Relaxed structures: F-43m BP(100) on Fm-3m MgO(100)

4 cells of BP(100) on 5 of MgO(100), with [01-1] along [01-3]; the film is strained by +3.4% and +3.4% in the plane and −1.8% along its normal. The learned potential PET-MAD placed the film on the substrate, for up to three pairs of terminations. DFT then relaxed up to 6 Å on each side of the interface, with the rest of the substrate held and the rest of the film rigid, and the same atoms of each slab alone.

The interface (40 B, 45 Mg, 45 O and 40 P atoms), relaxed in r2SCAN+rVV10:
170
Lattice="2.9591 5.9181 0 -5.9181 2.9591 0 0 0 53.76" pbc="T T F"
O -1.482 1.479 6.889
Mg -2.962 2.959 6.905
Mg -0.003 2.959 6.905
O -4.441 4.438 6.889
O -1.482 4.438 6.889
O 1.477 4.438 6.889
Mg -2.962 5.918 6.905
Mg -0.003 5.918 6.905
Mg 2.956 5.918 6.905
O -1.482 7.397 6.889
Mg -1.482 1.479 8.993
O -2.962 2.958 9.012
O -0.003 2.959 9.012
Mg -4.441 4.439 8.993
Mg -1.482 4.439 8.993
Mg 1.477 4.439 8.993
O -2.962 5.918 9.012
O -0.003 5.918 9.012
O 2.956 5.918 9.012
Mg -1.482 7.397 8.993
O -1.481 1.479 11.105
Mg -2.961 2.959 11.088
Mg -0.002 2.959 11.088
O -4.44 4.438 11.105
O -1.481 4.438 11.105
O 1.478 4.438 11.105
Mg -2.961 5.918 11.088
Mg -0.002 5.918 11.088
Mg 2.957 5.918 11.088
O -1.481 7.397 11.105
O 0 0 13.188
Mg -1.48 1.48 13.188
O -2.959 2.959 13.188
O 0 2.959 13.188
Mg -4.439 4.439 13.188
Mg -1.48 4.439 13.188
Mg 1.48 4.439 13.188
O -2.959 5.918 13.188
O 0 5.918 13.188
Mg -1.48 7.398 13.188
Mg 0 0 15.28
O -1.48 1.48 15.28
Mg -2.959 2.959 15.28
Mg 0 2.959 15.28
O -4.439 4.439 15.28
O -1.48 4.439 15.28
O 1.48 4.439 15.28
Mg -2.959 5.918 15.28
Mg 0 5.918 15.28
O -1.48 7.398 15.28
O 0 0 17.373
Mg -1.48 1.48 17.373
O -2.959 2.959 17.373
O 0 2.959 17.373
Mg -4.439 4.439 17.373
Mg -1.48 4.439 17.373
Mg 1.48 4.439 17.373
O -2.959 5.918 17.373
O 0 5.918 17.373
Mg -1.48 7.398 17.373
O -1.48 4.439 19.45
Mg 0 0 19.482
O -1.482 1.479 19.474
Mg -2.962 2.952 19.471
Mg 0.004 2.95 19.472
O -4.435 4.441 19.477
O 1.476 4.436 19.477
Mg -2.963 5.928 19.472
Mg 0.003 5.925 19.471
O -1.477 7.398 19.474
Mg -1.48 4.439 21.473
O 0 0 21.558
Mg -1.486 1.484 21.594
O -2.923 2.974 21.592
O -0.023 2.981 21.59
Mg -4.414 4.424 21.581
Mg 1.454 4.454 21.581
O -2.937 5.897 21.59
O -0.036 5.904 21.592
Mg -1.473 7.394 21.593
O -1.437 1.503 23.64
O -4.36 4.426 23.612
O 1.401 4.451 23.612
O -1.522 7.375 23.64
Mg 0 0 23.663
Mg 0.085 2.859 23.711
Mg -3.044 6.019 23.709
Mg -3.022 2.87 23.835
Mg 0.063 6.008 23.834
O -1.479 4.44 24.237
B -1.481 4.442 25.64
B -0.002 0.005 26.418
P -2.342 2.96 26.52
P -0.621 5.925 26.519
P 0.706 1.622 26.574
P -3.669 7.266 26.575
B -0.857 2.247 27.728
B -3.689 3.739 27.741
B 0.725 5.147 27.742
B -2.106 6.638 27.727
P -4.41 2.23 28.845
P -0.02 3.686 28.845
P -2.946 5.2 28.845
P 1.447 6.657 28.847
B -0.002 0.004 29.945
B -2.962 1.484 29.978
B 1.476 2.964 29.956
B -1.483 4.444 29.97
P -2.219 2.962 31.084
P -5.176 4.439 31.071
P 2.213 4.447 31.071
P -0.744 5.924 31.085
B -0.741 2.225 32.196
B -3.7 3.704 32.196
B 0.738 5.184 32.196
B -2.221 6.663 32.196
P -1.481 0.745 33.307
P -4.44 2.225 33.307
P -0.001 3.704 33.307
P -2.96 5.184 33.307
B -0.001 0.006 34.419
B -2.961 1.485 34.419
B 1.478 2.965 34.419
B -1.481 4.444 34.419
P 0.738 1.485 35.531
P -2.221 2.965 35.531
P 2.218 4.444 35.531
P -0.741 5.924 35.531
B -0.741 2.225 36.643
B -3.7 3.704 36.643
B 0.738 5.184 36.643
B -2.221 6.663 36.643
P -1.481 0.745 37.755
P -4.44 2.225 37.755
P -0.001 3.704 37.755
P -2.96 5.184 37.755
B -0.001 0.006 38.866
B -2.961 1.485 38.866
B 1.478 2.965 38.866
B -1.481 4.444 38.866
P 0.738 1.485 39.978
P -2.221 2.965 39.978
P 2.218 4.444 39.978
P -0.741 5.924 39.978
B -0.741 2.225 41.09
B -3.7 3.704 41.09
B 0.738 5.184 41.09
B -2.221 6.663 41.09
P -1.481 0.745 42.202
P -4.44 2.225 42.202
P -0.001 3.704 42.202
P -2.96 5.184 42.202
B 0 0.007 43.308
B -2.96 1.487 43.316
B 1.479 2.966 43.316
B -1.479 4.446 43.308
P 0.735 1.479 44.416
P -2.216 2.976 44.415
P 2.223 4.455 44.415
P -0.744 5.918 44.416
B -0.742 2.226 45.543
B -3.699 3.708 45.541
B 0.74 5.188 45.541
B -2.221 6.664 45.543
P -1.387 0.7 46.727
P -4.53 2.273 46.717
P -0.092 3.752 46.717
P -2.867 5.139 46.727
B -2.96 1.486 46.982
B 1.479 2.966 46.982

The strained slab of F-43m BP(100) alone (40 B and 40 P atoms), relaxed in r2SCAN+rVV10:
80
Lattice="2.9591 5.9181 0 -5.9181 2.9591 0 0 0 34.56" pbc="T T F"
B -0.006 0.005 6.965
B -1.485 4.444 6.966
P 0.784 1.585 7.141
P -2.275 2.864 7.141
P 2.163 4.343 7.141
P -0.695 6.024 7.142
B -0.745 2.226 8.366
B -3.704 3.705 8.366
B 0.735 5.185 8.366
B -2.225 6.663 8.366
P -1.496 0.752 9.478
P -4.434 2.22 9.477
P 0.006 3.7 9.477
P -2.976 5.19 9.478
B -0.005 0.006 10.589
B -2.965 1.486 10.602
B 1.474 2.966 10.602
B -1.485 4.445 10.588
P 0.734 1.485 11.712
P -2.224 2.967 11.711
P 2.215 4.445 11.712
P -0.745 5.923 11.711
B -0.745 2.225 12.831
B -3.704 3.705 12.831
B 0.735 5.184 12.831
B -2.225 6.664 12.831
P -1.485 0.746 13.942
P -4.444 2.225 13.942
P -0.005 3.705 13.942
P -2.964 5.184 13.942
B -0.005 0.006 15.054
B -2.964 1.485 15.054
B 1.474 2.965 15.054
B -1.485 4.444 15.054
P 0.735 1.485 16.166
P -2.225 2.965 16.166
P 2.214 4.444 16.166
P -0.745 5.924 16.166
B -0.745 2.225 17.278
B -3.704 3.705 17.278
B 0.735 5.184 17.278
B -2.225 6.664 17.278
P -1.485 0.746 18.39
P -4.444 2.225 18.39
P -0.005 3.705 18.39
P -2.964 5.184 18.39
B -0.005 0.006 19.501
B -2.964 1.485 19.501
B 1.474 2.965 19.501
B -1.485 4.444 19.501
P 0.735 1.485 20.613
P -2.225 2.965 20.613
P 2.214 4.444 20.613
P -0.745 5.924 20.613
B -0.745 2.225 21.725
B -3.704 3.705 21.725
B 0.735 5.184 21.725
B -2.225 6.664 21.725
P -1.485 0.746 22.837
P -4.444 2.225 22.837
P -0.005 3.705 22.837
P -2.964 5.184 22.837
B -0.004 0.007 23.943
B -1.483 4.446 23.943
B -2.964 1.487 23.951
B 1.475 2.966 23.951
P 0.732 1.479 25.051
P -2.219 2.976 25.05
P 2.219 4.456 25.05
P -0.748 5.918 25.051
B -0.746 2.226 26.178
B -3.703 3.709 26.176
B 0.736 5.188 26.176
B -2.225 6.665 26.178
P -1.391 0.701 27.362
P -4.534 2.273 27.352
P -0.095 3.752 27.352
P -2.871 5.139 27.362
B -2.963 1.487 27.617
B 1.475 2.966 27.617

The interface (40 B, 45 Mg, 45 O and 40 P atoms), relaxed in r2SCAN+rVV10:
170
Lattice="2.9591 5.9181 0 -5.9181 2.9591 0 0 0 56" pbc="T T F"
O -1.482 1.479 6.952
Mg -2.962 2.959 6.968
Mg -0.003 2.959 6.968
O -4.441 4.438 6.952
O -1.482 4.438 6.952
O 1.477 4.438 6.952
Mg -2.962 5.918 6.968
Mg -0.003 5.918 6.968
Mg 2.956 5.918 6.968
O -1.482 7.397 6.952
Mg -1.482 1.479 9.056
O -2.962 2.958 9.075
O -0.003 2.959 9.075
Mg -4.441 4.439 9.056
Mg -1.482 4.439 9.056
Mg 1.477 4.439 9.056
O -2.962 5.918 9.075
O -0.003 5.918 9.075
O 2.956 5.918 9.075
Mg -1.482 7.397 9.056
O -1.481 1.479 11.168
Mg -2.961 2.959 11.151
Mg -0.002 2.959 11.151
O -4.44 4.438 11.168
O -1.481 4.438 11.168
O 1.478 4.438 11.168
Mg -2.961 5.918 11.151
Mg -0.002 5.918 11.151
Mg 2.957 5.918 11.151
O -1.481 7.397 11.168
O 0 0 13.251
Mg -1.48 1.48 13.251
O -2.959 2.959 13.251
O 0 2.959 13.251
Mg -4.439 4.439 13.251
Mg -1.48 4.439 13.251
Mg 1.48 4.439 13.251
O -2.959 5.918 13.251
O 0 5.918 13.251
Mg -1.48 7.398 13.251
Mg 0 0 15.343
O -1.48 1.48 15.343
Mg -2.959 2.959 15.343
Mg 0 2.959 15.343
O -4.439 4.439 15.343
O -1.48 4.439 15.343
O 1.48 4.439 15.343
Mg -2.959 5.918 15.343
Mg 0 5.918 15.343
O -1.48 7.398 15.343
O 0 0 17.436
Mg -1.48 1.48 17.436
O -2.959 2.959 17.436
O 0 2.959 17.436
Mg -4.439 4.439 17.436
Mg -1.48 4.439 17.436
Mg 1.48 4.439 17.436
O -2.959 5.918 17.436
O 0 5.918 17.436
Mg -1.48 7.398 17.436
O -1.48 1.48 19.541
Mg -2.958 2.959 19.538
Mg 0 2.958 19.538
O -4.439 4.438 19.54
O -1.479 4.438 19.539
O 1.481 4.436 19.541
Mg -2.959 5.917 19.538
Mg 0.001 5.918 19.539
Mg 2.958 5.917 19.539
O -1.479 7.397 19.542
Mg -1.477 1.48 21.647
O -5.917 2.96 21.638
O -2.955 2.969 21.647
O 0 2.958 21.644
Mg -4.441 4.434 21.643
Mg -1.475 4.441 21.641
Mg 1.478 4.436 21.647
O -2.96 5.906 21.647
O -0.001 5.915 21.639
Mg -1.479 7.396 21.646
O -1.472 1.489 23.749
Mg -2.963 2.942 23.744
Mg 0.002 2.955 23.744
O 1.472 4.426 23.747
Mg -2.958 5.933 23.743
Mg 0.019 5.941 23.743
Mg 2.943 5.894 23.738
O -1.479 7.395 23.728
O -4.436 4.433 23.796
O -1.48 4.44 23.806
P -0.582 5.451 26.444
P -5.369 3.288 26.463
B -0.346 1.247 27.805
B -4.093 3.107 27.797
B 0.304 4.543 27.8
B -1.841 5.628 27.795
P 1.462 5.851 28.735
P -1.492 7.328 28.74
P -0.017 2.894 28.8
P -2.971 4.37 28.788
B -1.532 3.562 29.932
B -4.415 5.181 29.927
B -0.014 6.59 29.896
B -2.974 8.069 29.892
P -5.185 3.648 31.01
P -0.763 5.095 31.012
P -2.25 2.122 31.053
P -3.698 6.621 31.051
B -0.751 1.406 32.149
B 0.722 4.378 32.149
B -3.722 2.891 32.15
B -2.226 5.852 32.15
P -0.015 2.892 33.267
P -2.974 4.372 33.267
P 1.465 5.851 33.267
P -1.494 7.331 33.267
B -1.494 3.632 34.378
B -4.453 5.112 34.378
B -0.015 6.591 34.378
B -2.974 8.07 34.378
P -2.234 2.152 35.49
P -5.193 3.632 35.49
P -0.755 5.112 35.49
P -3.714 6.591 35.49
B -0.755 1.413 36.602
B -3.714 2.892 36.602
B 0.725 4.372 36.602
B -2.234 5.851 36.602
P -0.015 2.892 37.714
P -2.974 4.372 37.714
P 1.465 5.851 37.714
P -1.494 7.331 37.714
B -1.494 3.632 38.826
B -4.453 5.112 38.826
B -0.015 6.591 38.826
B -2.974 8.07 38.826
P -2.234 2.152 39.937
P -5.193 3.632 39.937
P -0.755 5.112 39.937
P -3.714 6.591 39.937
B -0.755 1.413 41.049
B -3.714 2.892 41.049
B 0.725 4.372 41.049
B -2.234 5.851 41.049
P -0.015 2.892 42.161
P -2.974 4.372 42.161
P 1.465 5.851 42.161
P -1.494 7.331 42.161
B -1.494 3.632 43.273
B -4.453 5.112 43.273
B -0.015 6.591 43.273
B -2.974 8.07 43.273
P -2.234 2.154 44.397
P -5.192 3.632 44.369
P -0.754 5.111 44.369
P -3.713 6.593 44.397
B -0.72 1.395 45.495
B -3.748 2.911 45.497
B 0.691 4.391 45.497
B -2.2 5.834 45.495
P -0.012 2.889 46.631
P -2.971 4.375 46.633
P 1.467 5.854 46.633
P -1.492 7.327 46.631
B -1.699 3.217 47.584
B -4.244 5.527 47.585
B 0.195 7.007 47.585
B -3.178 7.656 47.584
P -2.281 2.179 49.012
P -3.76 6.617 49.012

The strained slab of F-43m BP(100) alone (40 B and 40 P atoms), relaxed in r2SCAN+rVV10:
80
Lattice="2.9591 5.9181 0 -5.9181 2.9591 0 0 0 35.84" pbc="T T F"
P -5.462 3.091 6.719
P -1.023 4.57 6.72
B -0.391 1.202 7.977
B -4.097 3.055 7.977
B 0.343 4.534 7.977
B -1.87 5.64 7.978
P 0.032 2.848 8.969
P -3.033 4.38 8.969
P 1.405 5.86 8.968
P -1.447 7.287 8.969
B -1.512 3.59 10.087
B -2.992 8.03 10.086
B -4.44 5.132 10.152
B -0.001 6.612 10.152
P -5.199 3.615 11.219
P -0.76 5.095 11.218
P -2.234 2.149 11.254
P -3.713 6.587 11.254
B -0.752 1.4 12.353
B -3.721 2.885 12.354
B 0.718 4.364 12.353
B -2.231 5.839 12.353
P -0.017 2.881 13.471
P -2.976 4.361 13.471
P 1.463 5.84 13.471
P -1.496 7.32 13.471
B -1.496 3.621 14.583
B -4.455 5.101 14.583
B -0.017 6.58 14.583
B -2.976 8.06 14.583
P -2.236 2.142 15.694
P -5.195 3.621 15.694
P -0.757 5.101 15.694
P -3.716 6.58 15.694
B -0.757 1.402 16.806
B -3.716 2.881 16.806
B 0.723 4.361 16.806
B -2.236 5.84 16.806
P -0.017 2.881 17.918
P -2.976 4.361 17.918
P 1.463 5.84 17.918
P -1.496 7.32 17.918
B -1.496 3.621 19.03
B -4.455 5.101 19.03
B -0.017 6.58 19.03
B -2.976 8.06 19.03
P -2.236 2.142 20.142
P -5.195 3.621 20.142
P -0.757 5.101 20.142
P -3.716 6.58 20.142
B -0.757 1.402 21.253
B -3.716 2.881 21.253
B 0.723 4.361 21.253
B -2.236 5.84 21.253
P -0.017 2.881 22.365
P -2.976 4.361 22.365
P 1.463 5.84 22.365
P -1.496 7.32 22.365
B -1.496 3.621 23.477
B -4.455 5.101 23.477
B -0.017 6.58 23.477
B -2.976 8.06 23.477
P -2.236 2.143 24.601
P -5.194 3.621 24.573
P -0.756 5.101 24.573
P -3.716 6.582 24.601
B -0.722 1.384 25.699
B -3.75 2.9 25.702
B 0.689 4.38 25.702
B -2.202 5.823 25.699
P -0.014 2.878 26.836
P -2.973 4.364 26.837
P 1.465 5.843 26.837
P -1.494 7.316 26.836
B -1.701 3.206 27.789
B -4.246 5.516 27.789
B 0.193 6.996 27.789
B -3.18 7.645 27.789
P -2.283 2.168 29.216
P -3.762 6.606 29.216
